Relaxed surfaces of Sc5Ge3 (P63/mcm)

Miller indices refer to the conventional cell with roughly a = 7.9 Å, c = 5.9 Å. A slab's termination, or an adsorbate's site, needn't be the most stable one. Unless it was free, the lattice is the bulk crystal's, which may come from another functional.

A (0001) slab (12 Ge and 20 Sc atoms), relaxed in r2SCAN with the first 16 atoms held:
32
Lattice="7.936 0 0 -3.968 6.8728 0 0 0 25.2279" pbc="T T F"
Ge 3.119 0 10.401
Sc 6.022 0 10.401
Sc 0.957 1.658 10.401
Ge -1.559 2.701 10.401
Ge 2.409 4.172 10.401
Sc -3.011 5.215 10.401
Sc 3.968 2.291 11.876
Sc 0 4.582 11.876
Sc 1.914 0 13.352
Ge 4.817 0 13.352
Sc -0.957 1.658 13.352
Ge 1.559 2.701 13.352
Ge -2.409 4.172 13.352
Sc 3.011 5.215 13.352
Sc 3.968 2.291 14.827
Sc 0 4.582 14.827
Sc 2.052 0 7.619
Ge 4.912 0 7.566
Sc -1.026 1.777 7.619
Ge 1.512 2.619 7.566
Ge -2.456 4.254 7.566
Sc 2.942 5.096 7.619
Sc 3.968 2.291 8.774
Sc 0 4.582 8.774
Sc 5.921 0 16.09
Sc 1.008 1.745 16.09
Sc -2.96 5.127 16.09
Ge 3.113 0 16.48
Ge -1.556 2.696 16.48
Ge 2.412 4.177 16.48
Sc 3.968 2.291 17.748
Sc 0 4.582 17.748

A (10-12) slab (24 Ge and 40 Sc atoms), relaxed in r2SCAN:
64
Lattice="7.936 0 0 0 14.959 0 0 0 25.1655" pbc="T T F"
Ge 6.539 1.803 7.54
Ge 5.365 9.283 7.54
Sc 7.775 4.13 8.015
Sc 4.129 11.61 8.015
Sc 1.006 0.981 8.111
Sc 2.962 8.461 8.111
Ge 0.833 6.831 8.465
Ge 3.135 14.311 8.465
Sc 5.958 7.005 8.745
Sc 5.946 14.484 8.745
Sc 4.12 2.091 8.795
Sc 7.784 9.571 8.795
Sc 2.952 5.411 9.425
Sc 1.016 12.89 9.425
Ge 5.498 4.473 9.609
Ge 6.406 11.952 9.609
Ge 1.622 3.022 9.911
Ge 2.346 10.502 9.911
Sc 6.991 2.132 10.579
Sc 4.913 9.612 10.579
Sc 0.022 5.338 10.785
Sc 3.946 12.818 10.785
Sc 1.975 0.59 11.248
Ge 4.836 0.588 11.218
Sc 1.993 8.07 11.248
Ge 7.068 8.068 11.218
Sc 3.934 3.245 11.649
Sc 0.034 10.725 11.649
Sc 4.93 6.526 11.887
Sc 6.974 14.006 11.887
Ge 2.406 5.594 12.323
Ge 1.562 13.074 12.323
Ge 6.374 4.213 12.842
Ge 5.53 11.693 12.842
Sc 0.962 3.282 13.279
Sc 3.006 10.761 13.279
Sc 7.902 6.562 13.516
Sc 4.002 14.042 13.516
Ge 3.1 1.74 13.948
Sc 5.961 1.738 13.918
Ge 0.868 9.22 13.948
Sc 5.943 9.218 13.918
Sc 3.99 4.47 14.38
Sc 7.914 11.949 14.38
Sc 0.945 0.196 14.587
Sc 3.023 7.676 14.587
Ge 5.59 6.786 15.254
Ge 6.314 14.265 15.254
Ge 1.53 5.335 15.557
Ge 2.438 12.815 15.557
Sc 6.92 4.397 15.74
Sc 4.984 11.877 15.74
Sc 3.816 0.237 16.37
Sc 1.99 2.803 16.421
Sc 0.152 7.717 16.37
Sc 1.978 10.283 16.421
Ge 4.801 2.977 16.7
Ge 7.103 10.456 16.7
Sc 6.93 1.347 17.055
Sc 4.974 8.827 17.055
Sc 3.807 5.677 17.15
Sc 0.161 13.157 17.15
Ge 1.397 0.525 17.625
Ge 2.571 8.005 17.625

A (11-22) slab (30 Ge and 50 Sc atoms), relaxed in r2SCAN:
80
Lattice="9.8899 0 0 0 13.7456 0 0 0 25.7256" pbc="T T F"
Ge 0.035 0 7.666
Sc 4.864 1.666 7.852
Ge 9.047 4.201 7.902
Ge 9.047 9.545 7.902
Sc 4.864 12.08 7.852
Sc 1.278 2.404 7.977
Sc 1.278 11.341 7.977
Sc 6.335 4.529 8.055
Sc 6.335 9.216 8.055
Sc 9.1 6.873 8.242
Ge 3.571 4.118 8.298
Ge 3.571 9.627 8.298
Sc 3.705 6.873 8.396
Ge 2.869 0 8.641
Sc 8.113 1.674 8.795
Sc 8.113 12.072 8.795
Ge 6.446 6.873 9.533
Sc 1.499 5.158 9.864
Sc 1.499 8.588 9.864
Ge 5.992 2.704 10.242
Ge 5.992 11.042 10.242
Sc 0.621 0 10.491
Sc 3.147 2.228 10.47
Sc 8.06 4.632 10.524
Sc 8.06 9.114 10.524
Sc 3.147 11.517 10.47
Sc 5.784 0 10.555
Ge 0.345 2.708 10.732
Ge 0.345 11.037 10.732
Sc 4.841 5.188 11.079
Sc 4.841 8.558 11.079
Ge 9.688 6.873 11.17
Ge 3.407 0 12.198
Sc 8.257 1.661 12.281
Sc 8.257 12.085 12.281
Ge 2.806 4.17 12.574
Ge 2.806 9.576 12.574
Sc 2.496 6.873 12.717
Sc 4.945 2.338 12.863
Sc 0 4.578 12.863
Sc 0 9.168 12.863
Sc 4.945 11.408 12.863
Sc 7.393 6.873 13.009
Ge 7.084 4.17 13.152
Ge 7.084 9.576 13.152
Sc 1.633 1.661 13.444
Sc 1.633 12.085 13.444
Ge 6.483 0 13.528
Sc 5.049 5.188 14.647
Ge 0.202 6.873 14.556
Sc 5.049 8.558 14.647
Ge 9.545 2.708 14.993
Ge 9.545 11.037 14.993
Sc 4.106 0 15.171
Sc 9.269 0 15.235
Sc 1.83 4.632 15.202
Sc 1.83 9.114 15.202
Sc 6.743 2.228 15.256
Sc 6.743 11.517 15.256
Ge 3.898 2.704 15.483
Ge 3.898 11.042 15.483
Sc 8.391 5.158 15.861
Sc 8.391 8.588 15.861
Ge 3.444 6.873 16.193
Sc 1.777 1.674 16.931
Sc 1.777 12.072 16.931
Ge 7.021 0 17.085
Sc 6.185 6.873 17.33
Ge 6.319 4.118 17.428
Ge 6.319 9.627 17.428
Sc 0.79 6.873 17.484
Sc 8.612 2.404 17.748
Sc 3.555 4.529 17.671
Sc 3.555 9.216 17.671
Sc 8.612 11.341 17.748
Ge 0.843 4.201 17.824
Ge 0.843 9.545 17.824
Sc 5.026 1.666 17.874
Sc 5.026 12.08 17.874
Ge 9.855 0 18.06

A (10-10) slab (12 Ge and 20 Sc atoms), relaxed in r2SCAN with the first 12 atoms held:
32
Lattice="5.9017 0 0 0 7.936 0 0 0 26.9879" pbc="T T F"
Sc 1.475 0.957 11.007
Sc 4.426 6.979 11.007
Sc 4.426 1.914 12.665
Ge 1.475 3.119 12.665
Ge 4.426 4.817 12.665
Sc 1.475 6.022 12.665
Sc 1.475 0.957 14.323
Sc 4.426 6.979 14.323
Sc 0 3.968 14.956
Sc 2.951 3.968 14.956
Ge 4.426 1.559 15.366
Ge 1.475 6.377 15.366
Sc 4.426 2.88 7.617
Sc 1.475 5.056 7.617
Sc 0 0 8.136
Sc 2.951 0 8.136
Ge 1.475 2.442 8.254
Ge 4.426 5.494 8.254
Ge 4.426 1.545 10.008
Ge 1.475 6.391 10.008
Sc 0 3.968 10.336
Sc 2.951 3.968 10.336
Ge 1.475 2.43 16.96
Ge 4.426 5.506 16.96
Sc 0 0 17.234
Sc 2.951 0 17.234
Sc 4.426 2.968 17.776
Sc 1.475 4.968 17.776
Ge 4.426 1.036 19.511
Ge 1.475 6.9 19.511
Sc 1.475 1.61 19.61
Sc 4.426 6.326 19.61
